Relaxed point defects in CdCaSrF6 (Imm2)

Each is one defect in a periodic cell, named by the atoms that it adds and removes. Nearby atoms may have rearranged, and its site needn't be the most stable one. Unless it was free, the lattice is the bulk crystal's, which may come from another functional.

Al in place of one Ca atom (AlCa7Cd8F48Sr8, charge +1), loosely relaxed in r2SCAN:
72
Lattice="-7.8511 5.5545 0 7.8511 5.5545 0 0 0 -11.7045" pbc="T T T"
F -1.736 9.719 -11.69
F 1.716 9.705 -11.687
F -3.94 4.257 -9.862
F 3.939 4.257 -9.855
Sr -1.99 2.744 -9.783
Sr 1.992 2.744 -9.782
F 0 4.231 -9.788
F -0.001 6.863 -9.752
F -3.907 6.872 -9.71
F 3.911 6.871 -9.713
Sr -1.923 8.327 -9.694
Sr 1.925 8.321 -9.691
F -0.001 1.381 -9.44
F -0.001 10.038 -9.066
Al 0.001 0.315 -7.886
F -6.1 6.323 -7.9
F 6.102 6.327 -7.891
Ca -3.899 5.453 -7.782
Ca 0.001 5.478 -7.801
Ca 3.898 5.454 -7.781
F -1.936 3.997 -7.743
F 1.936 3.996 -7.742
F -1.926 6.691 -7.686
F 1.924 6.69 -7.685
F 2.434 9.345 -7.655
F -2.424 9.352 -7.65
F 0.01 10.29 -6.503
F 0.003 1.662 -6.392
F -4.095 7.009 -6.001
F 4.09 7.01 -6.001
Cd -2.101 8.221 -5.851
Cd 2.096 8.224 -5.853
Cd -1.933 2.884 -5.785
Cd 1.93 2.886 -5.786
F -3.75 4.214 -5.791
F 3.753 4.211 -5.791
F -0.003 4.264 -5.829
F -0.001 7.269 -5.813
Sr 0.001 0.013 -4.142
F -1.893 1.522 -3.97
F 1.894 1.524 -3.968
F -1.921 9.635 -4.048
F 1.92 9.634 -4.048
Sr -3.989 5.595 -3.858
Sr 3.986 5.6 -3.861
F -2.036 7.036 -3.876
F 2.033 7.036 -3.878
F -1.96 4.164 -3.786
F 1.958 4.164 -3.79
Sr -0.001 5.656 -3.842
F -0.003 9.748 -2.08
F 0 1.46 -2.007
Ca -1.945 2.819 -1.921
Ca 1.946 2.82 -1.921
F -3.974 7.047 -1.852
F 3.976 7.046 -1.851
Ca -1.943 8.36 -1.909
Ca 1.941 8.358 -1.91
F -4.046 4.199 -1.822
F 0.001 4.175 -1.843
F 4.042 4.197 -1.831
F 0 7.048 -1.837
Cd -0.002 0.021 -0.215
F -1.972 4.189 -0.064
F 1.976 4.185 -0.063
F -5.966 6.853 -0.052
F -1.984 6.892 -0.05
F 1.987 6.887 -0.051
F 5.97 6.861 -0.053
Cd -3.917 5.591 -0.002
Cd 0.002 5.561 -0.002
Cd 3.924 5.584 -0.003

Al in place of one Ca atom (AlCa7Cd8F48Sr8, charge -1), loosely relaxed in r2SCAN:
72
Lattice="-7.8511 5.5545 0 7.8511 5.5545 0 0 0 -11.7045" pbc="T T T"
F -1.691 1.444 -11.669
F -1.994 4.198 -11.664
Cd 3.847 5.545 -11.7
F 2.053 6.955 -11.688
F 0.014 9.53 -10.522
F -3.852 6.857 -9.931
F 0.011 6.866 -9.875
Sr -1.967 8.444 -9.908
F 0.014 4.181 -9.839
Sr 1.945 2.701 -9.699
Sr -1.954 2.759 -9.665
F 3.805 4.234 -9.714
F 3.941 6.908 -9.745
Sr 1.923 8.474 -9.692
F -3.927 4.247 -9.426
F 0.023 1.218 -9.068
F 6.064 4.959 -8.652
Ca 0.026 5.605 -7.982
F 0.745 10.042 -8.001
F -1.783 7.168 -7.91
Ca 3.846 5.628 -7.781
F 1.917 6.917 -7.829
F -1.808 4.24 -7.73
F 1.806 4.249 -7.719
Al 7.361 5.717 -7.663
Ca -3.565 5.787 -7.706
F -5.224 7.206 -7.701
F -1.86 1.492 -7.48
F 0.501 0.962 -6.414
F 6.548 4.914 -6.254
F -3.995 4.321 -6.03
F 3.821 4.251 -6.026
Cd 2.119 2.765 -5.865
F -0.684 5.852 -5.931
F 3.808 7.12 -5.915
Cd -2.157 2.951 -5.772
F -3.44 7.14 -5.753
Cd -1.313 8.114 -5.659
Cd 1.51 8.243 -5.708
F 0.011 3.35 -5.411
Sr 0.028 11.075 -4.137
F 2 1.448 -3.991
F -1.917 1.474 -3.986
Sr 4.014 5.526 -3.963
F 2.079 4.048 -3.856
Sr -3.876 5.599 -3.895
F -2.009 4.076 -3.8
F -5.809 4.151 -3.772
Sr 0.074 5.38 -3.784
F -1.92 9.604 -3.805
F 2.025 6.896 -3.719
F -1.84 6.897 -3.602
F 0.019 1.354 -2.092
Ca -1.929 2.727 -1.908
Ca 1.974 2.745 -1.943
F -3.816 4.084 -1.898
F 3.881 4.085 -1.92
Ca 2.04 8.322 -1.899
Ca -1.939 8.352 -1.907
F 0.052 9.628 -1.946
F -0.003 4.014 -1.78
F 0.119 6.924 -1.795
F 4.066 6.915 -1.818
F -4.009 6.954 -1.82
Cd -7.838 5.547 -0.258
F 5.721 4.343 -0.184
F -5.632 4.248 -0.08
F -1.93 6.905 -0.121
F 1.748 1.393 -0.018
F 1.972 4.201 -0.049
Cd -3.837 5.536 -0.043
Cd 0.038 5.548 -0.024

Al in place of one Ca atom (AlCa7Cd8F48Sr8, atomic moments summing to 0.5 μB), loosely relaxed in r2SCAN:
72
Lattice="-7.8511 5.5545 0 7.8511 5.5545 0 0 0 -11.7045" pbc="T T T"
F 0 4.199 -9.758
F -3.882 6.837 -9.818
F -0.001 6.848 -9.812
F 3.884 6.836 -9.819
Sr -1.977 8.382 -9.803
Sr 1.979 8.377 -9.807
Sr -1.935 2.745 -9.717
Sr 1.934 2.746 -9.718
F -3.905 4.21 -9.639
F 3.903 4.21 -9.641
F 0.004 9.543 -9.072
F 0.002 1.023 -8.914
Ca 0.001 5.636 -7.822
Ca -3.88 5.655 -7.778
Ca 3.879 5.655 -7.78
F -2.442 1.77 -7.661
F 2.442 1.769 -7.662
F -1.904 4.417 -7.697
F 1.905 4.417 -7.696
F -6.078 4.807 -7.694
F 6.076 4.808 -7.71
F -1.924 7.124 -7.746
F 1.922 7.124 -7.748
Al -0.001 10.78 -7.719
F -0.004 0.866 -6.373
F -0.006 9.495 -6.226
F -4.033 4.095 -5.988
F 4.037 4.095 -5.989
Cd -2.064 2.866 -5.861
Cd 2.066 2.866 -5.86
F 0 6.859 -5.864
F 0.001 3.861 -5.826
F -3.751 6.909 -5.808
F 3.748 6.909 -5.81
Cd -1.946 8.258 -5.802
Cd 1.945 8.262 -5.807
F -1.93 1.477 -4.04
F 1.929 1.477 -4.039
F -1.926 9.612 -3.975
F 1.924 9.612 -3.98
Sr 0.001 11.099 -4.033
F -2.004 4.084 -3.908
F 2.006 4.083 -3.909
Sr -3.964 5.524 -3.888
Sr 0 5.48 -3.863
Sr 3.961 5.526 -3.89
F -1.937 6.973 -3.834
F 1.936 6.974 -3.835
F -0.001 1.435 -2.054
F 0 9.63 -2.024
Ca -1.964 2.763 -1.927
Ca 1.964 2.761 -1.926
F -3.919 4.085 -1.924
F 3.918 4.086 -1.923
F -0.001 6.932 -1.863
F -3.958 6.951 -1.918
F 3.959 6.951 -1.919
Ca -1.954 8.307 -1.932
Ca 1.954 8.309 -1.935
F 0 4.092 -1.848
Cd 0 0.002 -0.111
F -2.002 1.424 -0.054
F 2.005 1.423 -0.054
F -5.775 4.179 -0.094
F 5.775 4.179 -0.094
F -1.969 6.909 -0.073
F 1.969 6.908 -0.077
F -1.987 4.224 -0.048
F 1.985 4.223 -0.049
Cd -3.922 5.548 -0.025
Cd 0 5.54 -0.016
Cd 3.922 5.547 -0.026

Al in place of one Ca atom (AlCa7Cd8F48Sr8, charge +1), relaxed in HSE06:
72
Lattice="-7.8511 5.5545 0 7.8511 5.5545 0 0 0 -11.7045" pbc="T T T"
Cd -3.912 5.594 -11.702
Cd 3.917 5.589 -11.702
F -1.73 9.721 -11.683
F 1.711 9.71 -11.682
F -3.931 4.252 -9.86
F 3.929 4.251 -9.854
Sr -1.984 2.746 -9.786
Sr 1.984 2.743 -9.786
F 0.001 4.231 -9.784
F -3.918 6.875 -9.702
F 0 6.88 -9.749
F 3.922 6.874 -9.703
Sr -1.935 8.323 -9.688
Sr 1.937 8.319 -9.689
F -0.001 1.378 -9.446
F -0.001 10.039 -9.065
Al 0.001 0.313 -7.884
F -6.107 6.325 -7.902
F 6.109 6.327 -7.895
Ca -3.907 5.442 -7.779
Ca 3.908 5.442 -7.779
Ca 0 5.481 -7.81
F -1.937 3.986 -7.747
F 1.936 3.984 -7.745
F -1.931 6.676 -7.694
F 1.931 6.675 -7.694
F -2.417 9.348 -7.646
F 2.424 9.343 -7.649
F 0.006 10.303 -6.496
F 0.003 1.669 -6.396
F -4.096 7.004 -6.001
F 4.094 7.004 -6.001
Cd -2.101 8.22 -5.855
Cd 2.098 8.221 -5.855
Cd -1.936 2.889 -5.778
Cd 1.935 2.889 -5.777
F -3.749 4.206 -5.787
F 3.75 4.204 -5.789
F -0.002 4.273 -5.839
F -0.001 7.28 -5.82
Sr 0 0.009 -4.13
F -1.918 9.642 -4.053
F 1.917 9.641 -4.051
F -1.887 1.518 -3.969
F 1.888 1.517 -3.967
Sr -3.985 5.593 -3.863
Sr 3.984 5.595 -3.865
Sr 0 5.655 -3.853
F -2.038 7.034 -3.884
F 2.036 7.034 -3.883
F -1.957 4.166 -3.784
F 1.956 4.165 -3.787
F -0.003 9.743 -2.079
F 0 1.467 -1.999
Ca -1.94 2.822 -1.92
Ca 1.941 2.822 -1.92
F -3.974 7.05 -1.855
F 0 7.047 -1.855
F 3.976 7.05 -1.855
Ca -1.942 8.36 -1.909
Ca 1.94 8.358 -1.908
F -4.047 4.202 -1.823
F 0.002 4.188 -1.85
F 4.043 4.201 -1.83
Cd -0.002 0.023 -0.222
F -1.969 4.189 -0.062
F 1.972 4.185 -0.061
Cd 0.002 5.567 -0.001
F -5.968 6.856 -0.048
F -1.981 6.899 -0.046
F 1.984 6.893 -0.046
F 5.97 6.862 -0.048

Al in place of one Ca atom (AlCa7Cd8F48Sr8, charge -1), relaxed in HSE06:
72
Lattice="-7.8511 5.5545 0 7.8511 5.5545 0 0 0 -11.7045" pbc="T T T"
F -1.679 1.45 -11.673
F -1.997 4.206 -11.669
Cd 3.849 5.543 -11.702
F 2.06 6.954 -11.691
F 0.019 9.531 -10.528
F -3.851 6.859 -9.937
F 0.015 6.854 -9.861
Sr -1.962 8.447 -9.909
F 0.009 4.175 -9.83
Sr 1.949 2.702 -9.692
Sr -1.959 2.768 -9.673
F 3.805 4.228 -9.707
F 3.956 6.909 -9.739
Sr 1.924 8.474 -9.699
F -3.942 4.25 -9.428
F 0.025 1.224 -9.064
F 6.071 4.955 -8.652
Ca 0.025 5.602 -7.967
F 0.748 10.044 -7.996
F -1.79 7.167 -7.911
Ca 3.846 5.629 -7.777
F 1.918 6.924 -7.825
F -1.817 4.244 -7.744
F 1.799 4.253 -7.721
Al 7.364 5.718 -7.664
Ca -3.569 5.787 -7.709
F -5.227 7.191 -7.698
F -1.851 1.499 -7.479
F 0.497 0.955 -6.41
F 6.552 4.908 -6.263
F -3.995 4.319 -6.043
F 3.827 4.256 -6.035
Cd 2.129 2.769 -5.869
F -0.707 5.837 -5.929
F 3.816 7.121 -5.907
Cd -2.146 2.955 -5.773
F -3.446 7.133 -5.753
Cd -1.301 8.105 -5.655
Cd 1.507 8.247 -5.696
F 0.02 3.348 -5.42
Sr 0.02 11.086 -4.13
F 2.001 1.443 -3.989
F -1.924 1.462 -3.984
Sr 4.01 5.519 -3.965
F 2.075 4.054 -3.858
Sr -3.877 5.598 -3.9
F -2.013 4.079 -3.807
F -5.824 4.161 -3.774
Sr 0.071 5.385 -3.79
F -1.914 9.61 -3.801
F 2.023 6.89 -3.713
F -1.84 6.896 -3.596
F 0.02 1.353 -2.087
Ca -1.928 2.73 -1.913
Ca 1.974 2.745 -1.941
F -3.817 4.085 -1.906
F 3.879 4.078 -1.928
Ca -1.939 8.348 -1.915
Ca 2.041 8.323 -1.904
F 0.051 9.625 -1.942
F -0.003 4.026 -1.786
F -4.013 6.95 -1.82
F 0.123 6.922 -1.785
F 4.069 6.917 -1.819
Cd -7.838 5.546 -0.257
F 5.712 4.333 -0.19
F -5.622 4.249 -0.086
F -1.929 6.915 -0.119
F 1.739 1.395 -0.008
F 1.971 4.2 -0.042
Cd -3.837 5.539 -0.042
Cd 0.041 5.551 -0.015

Al in place of one Ca atom (AlCa7Cd8F48Sr8, atomic moments summing to 0.6 μB), relaxed in HSE06:
72
Lattice="-7.8511 5.5545 0 7.8511 5.5545 0 0 0 -11.7045" pbc="T T T"
F 0 4.172 -9.761
F -3.872 6.84 -9.81
F -0.001 6.841 -9.813
F 3.872 6.839 -9.812
Sr -1.975 8.376 -9.807
Sr 1.976 8.374 -9.81
Sr -1.956 2.753 -9.714
Sr 1.956 2.753 -9.715
F -3.921 4.213 -9.631
F 3.919 4.213 -9.632
F 0.003 9.528 -9.044
F 0.002 1.012 -8.899
Ca 0 5.632 -7.835
Ca -3.884 5.665 -7.776
Ca 3.883 5.665 -7.777
F 1.922 7.141 -7.751
F -2.441 1.778 -7.66
F 2.441 1.778 -7.66
F -1.909 4.435 -7.705
F 1.91 4.435 -7.704
F -6.079 4.817 -7.69
F 6.079 4.818 -7.701
F -1.923 7.14 -7.749
Al 0 10.776 -7.705
F -0.003 0.854 -6.359
F -0.004 9.492 -6.216
F -4.035 4.098 -5.988
F 4.038 4.099 -5.99
Cd -2.065 2.869 -5.867
Cd 2.066 2.87 -5.866
F 0.001 6.846 -5.874
F 0 3.847 -5.84
F -3.745 6.919 -5.81
F 3.743 6.919 -5.812
Cd -1.946 8.26 -5.796
Cd 1.946 8.263 -5.799
F -1.929 1.47 -4.044
F 1.928 1.47 -4.044
F -1.92 9.62 -3.97
F 1.919 9.62 -3.972
Sr 0 11.102 -4.012
F -2.003 4.086 -3.916
F 2.004 4.086 -3.917
Sr -3.955 5.527 -3.897
Sr 0.001 5.479 -3.876
Sr 3.954 5.528 -3.899
F -1.928 6.972 -3.842
F 1.928 6.973 -3.842
F 0 1.445 -2.046
F 0 9.609 -2.015
Ca -1.969 2.761 -1.926
Ca 1.969 2.76 -1.926
F -3.916 4.081 -1.939
F 0 4.09 -1.869
F 3.915 4.082 -1.938
F -3.948 6.946 -1.932
F 0 6.919 -1.871
F 3.949 6.946 -1.932
Ca -1.956 8.3 -1.934
Ca 1.956 8.3 -1.935
Cd 0 0.005 -0.098
F -5.747 4.162 -0.092
F 5.747 4.162 -0.091
F -1.959 6.909 -0.072
F 1.959 6.908 -0.074
F -5.816 6.988 -0.05
F 5.816 6.988 -0.051
F -1.985 4.223 -0.041
F 1.984 4.222 -0.041
Cd -0.001 5.53 -0.019
Cd 3.911 5.55 -0.028
Cd -3.911 5.551 -0.027
